Relaxed structures: Fm-3m BaF2(111) on P6322 BaAl2O4(0001)

4 cells of BaF2(111) on 3 of BaAl2O4(0001), with [1-10] along [1-100]; the film is strained by +3.1% and +3.1% in the plane and −2.5% along its normal. The learned potential PET-MAD placed the film on the substrate, for up to three pairs of terminations. DFT then relaxed up to 6 Å on each side of the interface, with the rest of the substrate held and the rest of the film rigid, and the same atoms of each slab alone.

The interface (30 Al, 39 Ba, 48 F and 60 O atoms), relaxed in r2SCAN+rVV10:
177
Lattice="0 8.9779 0 -7.7751 -4.489 0 0 0 56" pbc="T T F"
O -7.767 1.495 7.436
O -2.584 1.495 7.436
O -5.176 5.984 7.436
Ba -5.188 -0.001 7.695
Ba -0.005 -0.001 7.695
Ba -2.596 4.488 7.695
Al -5.183 -2.992 9.166
Al -2.592 1.497 9.166
Al 0 5.986 9.166
O -6.861 -2.911 9.742
O -4.279 -1.579 9.748
O -4.269 1.578 9.742
O -6.871 2.909 9.748
O -1.687 2.909 9.748
O -1.677 6.066 9.742
O -7.008 0.008 9.751
O -1.825 0.008 9.751
O -4.417 4.497 9.751
Al -2.593 -1.496 10.225
Al -5.184 2.993 10.225
Al -0.001 2.993 10.225
Ba -5.184 0.001 11.965
Ba -0.001 0.001 11.965
O -5.183 2.989 11.966
O 0 2.989 11.966
Ba -2.592 4.49 11.965
O -2.591 7.478 11.966
Al -2.592 -1.496 13.707
Al -5.183 2.993 13.707
Al 0 2.993 13.707
O -6.095 -1.579 14.184
O -3.361 0 14.184
O -6.095 1.579 14.184
O -0.911 1.579 14.184
O -3.503 2.91 14.184
O -5.952 4.489 14.184
O -0.769 4.489 14.184
O -3.503 6.068 14.184
O -0.911 7.399 14.184
Al -5.183 -2.993 14.662
Al -2.592 1.496 14.662
Al 0 5.985 14.662
O -5.183 -2.993 16.401
Ba -5.183 0 16.401
Ba 0 0 16.401
O -2.592 1.496 16.401
Ba -2.592 4.489 16.401
O 0 5.985 16.401
Al -5.183 -2.993 18.14
Al -2.592 1.496 18.14
Al 0 5.985 18.14
O -6.864 -2.91 18.617
O -4.272 -1.579 18.617
O -7.006 0 18.617
O -1.823 0 18.617
O -4.272 1.579 18.617
O -6.864 2.91 18.617
O -1.68 2.91 18.617
O -4.415 4.489 18.617
O -1.68 6.068 18.617
Al -2.592 -1.496 19.095
Al -5.183 2.993 19.095
Al 0 2.993 19.095
O -2.592 -1.496 20.834
Ba -5.183 0 20.834
Ba 0 0 20.834
O -5.183 2.993 20.834
O 0 2.993 20.834
Ba -2.592 4.489 20.834
Al -2.592 -1.496 22.573
Al -5.183 2.993 22.573
Al 0 2.993 22.573
O -6.095 -1.579 23.051
O -3.361 0 23.051
O -6.095 1.579 23.051
O -0.911 1.579 23.051
O -3.503 2.91 23.051
O -5.952 4.489 23.051
O -0.769 4.489 23.051
O -3.503 6.068 23.051
O -0.911 7.399 23.051
Al -5.192 -2.971 23.554
Al -7.752 1.493 23.554
Al -2.606 1.478 23.553
Ba -5.184 0 25.11
Ba -2.592 4.485 25.152
O -5.277 -2.628 25.282
O -2.863 1.234 25.281
O -7.411 1.401 25.283
Ba -7.771 4.486 25.374
O -1.457 2.766 26.8
O -4.652 4.361 26.795
O -1.669 6.318 26.806
Al -5.162 -2.961 26.996
Al -7.752 1.456 26.998
Al -2.632 1.492 26.996
O -6.764 -2.908 27.716
O -1.879 0.075 27.711
O -6.905 2.814 27.723
O -4.133 -1.87 27.903
O -7.315 0.017 27.898
O -4.092 1.838 27.903
Al -0.127 2.879 27.853
Al -5.212 3.155 27.855
Al -2.432 7.418 27.855
F -0.92 2.565 29.427
F -5.084 4.004 29.425
F -1.76 6.893 29.429
Ba -7.771 4.485 30.023
Ba -4.152 -2.312 30.616
Ba -7.688 0.26 30.614
Ba -3.695 2.041 30.616
F -5.178 -0.004 31.053
F -6.647 -2.424 31.248
F -2.348 -0.06 31.249
F -6.54 2.478 31.247
F -2.586 4.486 31.297
F -7.769 4.485 33.143
F -3.839 2.249 33.173
F -0.022 4.519 33.171
F -3.897 6.689 33.173
Ba -6.518 -2.258 33.928
Ba -2.555 -0.037 33.928
Ba -6.46 2.284 33.928
Ba -2.585 4.486 33.978
F -5.177 -0.004 34.772
F -1.29 2.241 34.772
F -5.177 4.485 34.772
F -1.29 6.73 34.772
F -6.473 -2.246 36.578
F -2.585 -0.002 36.578
F -6.473 2.243 36.578
F -2.585 4.487 36.578
Ba -5.177 -0.003 37.407
Ba -1.289 2.242 37.407
Ba -5.177 4.486 37.407
Ba -1.289 6.731 37.407
F -7.769 -0.004 38.235
F -3.881 2.241 38.235
F -7.769 4.485 38.235
F -3.881 6.73 38.235
F -5.177 -0.002 40.041
F -1.289 2.243 40.041
F -5.177 4.487 40.041
F -1.289 6.732 40.041
Ba -7.768 -0.003 40.87
Ba -3.881 2.242 40.87
Ba -7.768 4.486 40.87
Ba -3.881 6.731 40.87
F -6.473 -2.248 41.698
F -2.586 -0.004 41.698
F -6.473 2.241 41.698
F -2.586 4.485 41.698
F -7.769 -0.002 43.504
F -3.881 2.243 43.504
F -7.769 4.487 43.504
F -3.881 6.732 43.504
Ba -6.479 -2.247 44.348
Ba -2.592 -0.003 44.348
Ba -6.479 2.242 44.348
Ba -2.592 4.486 44.348
F -5.176 -0.001 45.195
F -1.289 2.244 45.195
F -5.176 4.488 45.195
F -1.289 6.733 45.195
F -6.473 -2.247 46.964
F -2.586 -0.003 46.964
F -6.473 2.242 46.964
F -2.586 4.486 46.964
Ba -5.178 -0.005 47.802
Ba -1.291 2.239 47.802
Ba -5.178 4.484 47.802
Ba -1.291 6.728 47.802
F -7.767 -0.001 48.529
F -3.88 2.244 48.529
F -7.767 4.488 48.529
F -3.88 6.733 48.529

The strained slab of Fm-3m BaF2(111) alone (24 Ba and 48 F atoms), relaxed in r2SCAN+rVV10:
72
Lattice="0 8.9779 0 -7.7751 -4.489 0 0 0 32" pbc="T T F"
F -5.171 -0.01 6.61
F -1.282 2.235 6.611
F -5.172 4.478 6.611
F -1.284 6.724 6.611
Ba -7.768 -0.011 7.337
Ba -3.879 2.234 7.339
Ba -7.766 4.478 7.337
Ba -3.881 6.724 7.338
F -6.467 -2.254 8.174
F -2.58 -0.009 8.174
F -6.469 2.234 8.175
F -2.58 4.479 8.174
F -7.765 -0.006 9.942
F -3.877 2.239 9.941
F -7.765 4.483 9.941
F -3.876 6.728 9.942
Ba -6.47 -2.251 10.791
Ba -2.582 -0.007 10.79
Ba -6.47 2.238 10.79
Ba -2.582 4.484 10.789
F -5.173 -0.005 11.633
F -1.285 2.239 11.633
F -5.173 4.484 11.633
F -1.285 6.728 11.633
F -6.468 -2.248 13.439
F -2.58 -0.003 13.439
F -6.468 2.241 13.439
F -2.58 4.486 13.439
Ba -5.172 -0.004 14.268
Ba -1.284 2.24 14.268
Ba -5.172 4.485 14.268
Ba -1.284 6.729 14.268
F -7.764 -0.005 15.096
F -3.877 2.239 15.096
F -7.764 4.484 15.096
F -3.877 6.728 15.096
F -5.172 -0.003 16.902
F -1.284 2.241 16.902
F -5.172 4.486 16.902
F -1.284 6.73 16.902
Ba -7.763 -0.004 17.731
Ba -3.876 2.24 17.731
Ba -7.763 4.485 17.731
Ba -3.876 6.729 17.731
F -6.468 -2.25 18.559
F -2.581 -0.005 18.559
F -6.468 2.239 18.559
F -2.581 4.484 18.559
F -7.764 -0.003 20.365
F -3.876 2.241 20.365
F -7.764 4.486 20.365
F -3.876 6.73 20.365
Ba -6.474 -2.248 21.209
Ba -2.587 -0.004 21.209
Ba -6.474 2.24 21.209
Ba -2.587 4.485 21.209
F -5.171 -0.002 22.056
F -1.284 2.242 22.056
F -5.171 4.487 22.056
F -1.284 6.731 22.056
F -6.468 -2.249 23.825
F -2.581 -0.004 23.825
F -6.468 2.24 23.825
F -2.581 4.485 23.825
Ba -5.173 -0.007 24.663
Ba -1.286 2.238 24.663
Ba -5.173 4.482 24.663
Ba -1.286 6.727 24.663
F -7.762 -0.002 25.39
F -3.875 2.242 25.39
F -7.762 4.487 25.39
F -3.875 6.731 25.39

The interface (30 Al, 39 Ba, 48 F and 60 O atoms), relaxed in r2SCAN+rVV10:
177
Lattice="0 8.9779 0 -7.7751 -4.489 0 0 0 56" pbc="T T F"
Al -5.19 -2.994 7.424
Al -2.599 1.495 7.424
Al -0.007 5.984 7.424
O -6.856 -2.897 7.634
O -7.033 0.004 7.642
O -1.85 0.004 7.642
O -4.264 1.592 7.634
O -4.442 4.493 7.642
O -1.673 6.081 7.634
O -4.275 -1.601 7.654
O -6.867 2.888 7.654
O -1.684 2.888 7.654
Al -2.597 -1.498 8.075
Al -5.188 2.991 8.075
Al -0.005 2.991 8.075
O -7.771 -1.499 9.824
Ba -5.188 -0.001 9.808
Ba -0.004 -0.001 9.808
O -5.179 2.99 9.824
Ba -2.596 4.488 9.808
O -2.587 7.479 9.824
Al -2.592 -1.496 11.563
Al -5.183 2.993 11.563
Al 0 2.993 11.563
O -6.095 -1.579 12.04
O -3.361 0 12.04
O -6.095 1.579 12.04
O -0.911 1.579 12.04
O -3.503 2.91 12.04
O -5.952 4.489 12.04
O -0.769 4.489 12.04
O -3.503 6.068 12.04
O -0.911 7.399 12.04
Al -5.183 -2.993 12.518
Al -2.592 1.496 12.518
Al 0 5.985 12.518
O -5.183 -2.993 14.257
Ba -5.183 0 14.257
Ba 0 0 14.257
O -2.592 1.496 14.257
Ba -2.592 4.489 14.257
O 0 5.985 14.257
Al -5.183 -2.993 15.996
Al -2.592 1.496 15.996
Al 0 5.985 15.996
O -6.864 -2.91 16.474
O -4.272 -1.579 16.474
O -7.006 0 16.474
O -1.823 0 16.474
O -4.272 1.579 16.474
O -6.864 2.91 16.474
O -1.68 2.91 16.474
O -4.415 4.489 16.474
O -1.68 6.068 16.474
Al -2.592 -1.496 16.951
Al -5.183 2.993 16.951
Al 0 2.993 16.951
O -2.592 -1.496 18.69
Ba -5.183 0 18.69
Ba 0 0 18.69
O -5.183 2.993 18.69
O 0 2.993 18.69
Ba -2.592 4.489 18.69
Al -2.592 -1.496 20.429
Al -5.183 2.993 20.429
Al 0 2.993 20.429
O -6.095 -1.579 20.907
O -3.361 0 20.907
O -6.095 1.579 20.907
O -0.911 1.579 20.907
O -3.503 2.91 20.907
O -5.952 4.489 20.907
O -0.769 4.489 20.907
O -3.503 6.068 20.907
O -0.911 7.399 20.907
Al -5.183 -2.993 21.384
Al -2.592 1.496 21.384
Al 0 5.985 21.384
Ba -5.187 0.003 23.114
O -2.587 1.486 23.15
Ba -7.771 4.49 23.115
Ba -2.592 4.496 23.119
O -5.186 5.978 23.091
O -0.004 5.991 23.143
Al -5.183 -2.984 24.809
Al -2.592 1.497 24.91
Al -0.002 5.994 24.894
O -6.883 -2.915 25.225
O -4.274 -1.543 25.211
O -4.394 4.49 25.234
O -7.088 -0.023 25.405
O -4.269 1.578 25.415
O -6.799 2.866 25.406
O -1.693 2.916 25.415
O -1.667 6.159 25.415
O -1.824 0.018 25.452
Al -2.664 -1.452 25.941
Al -0.009 2.924 25.929
Al -5.115 3.033 25.93
Ba -5.285 -0.11 27.344
Ba -7.605 4.483 27.356
Ba -2.651 4.63 27.355
O -7.558 -1.768 27.651
O -2.989 -1.572 27.656
O -5.05 3.325 27.653
F -5.272 1.104 29.7
F -1.628 3.961 29.71
F -0.957 8.364 29.686
F -5.225 -3.014 29.845
Ba -3.619 -0.926 30.399
Ba -0.047 1.828 30.409
Ba -4.209 3.543 30.398
Ba -0.03 5.973 30.598
F -2.625 1.476 31.219
F -6.562 -0.678 31.373
F -6.555 3.636 31.373
F -2.525 5.98 31.368
F -3.874 -0.782 33.058
F -0.041 1.532 33.06
F -3.958 3.695 33.059
F -0.033 5.971 33.152
Ba -2.626 1.481 33.902
Ba -6.476 -0.759 33.958
Ba -6.532 3.756 33.957
Ba -2.64 5.938 33.956
F -5.217 -3.007 34.776
F -1.329 -0.763 34.776
F -5.217 1.482 34.776
F -1.329 3.726 34.776
F -6.512 -0.761 36.582
F -2.624 1.484 36.582
F -6.512 3.728 36.582
F -2.624 5.973 36.582
Ba -5.216 -3.006 37.411
Ba -1.328 -0.762 37.411
Ba -5.216 1.483 37.411
Ba -1.328 3.727 37.411
F -3.921 -0.763 38.239
F -0.033 1.482 38.239
F -3.921 3.726 38.239
F -0.033 5.97 38.239
F -5.216 -3.005 40.045
F -1.328 -0.761 40.045
F -5.216 1.484 40.045
F -1.328 3.728 40.045
Ba -3.92 -0.762 40.874
Ba -0.033 1.483 40.874
Ba -3.92 3.727 40.874
Ba -0.033 5.972 40.874
F -6.512 -0.763 41.702
F -2.625 1.482 41.702
F -6.512 3.726 41.702
F -2.625 5.971 41.702
F -3.92 -0.761 43.508
F -0.033 1.484 43.508
F -3.92 3.728 43.508
F -0.033 5.973 43.508
Ba -6.518 -0.762 44.352
Ba -2.631 1.483 44.352
Ba -6.518 3.727 44.352
Ba -2.631 5.972 44.352
F -5.215 -3.004 45.199
F -1.328 -0.76 45.199
F -5.215 1.485 45.199
F -1.328 3.729 45.199
F -6.512 -0.762 46.968
F -2.625 1.483 46.968
F -6.512 3.727 46.968
F -2.625 5.972 46.968
Ba -5.218 -3.009 47.806
Ba -1.33 -0.764 47.806
Ba -5.218 1.48 47.806
Ba -1.33 3.725 47.806
F -3.919 -0.76 48.533
F -0.031 1.485 48.533
F -3.919 3.729 48.533
F -0.031 5.973 48.533
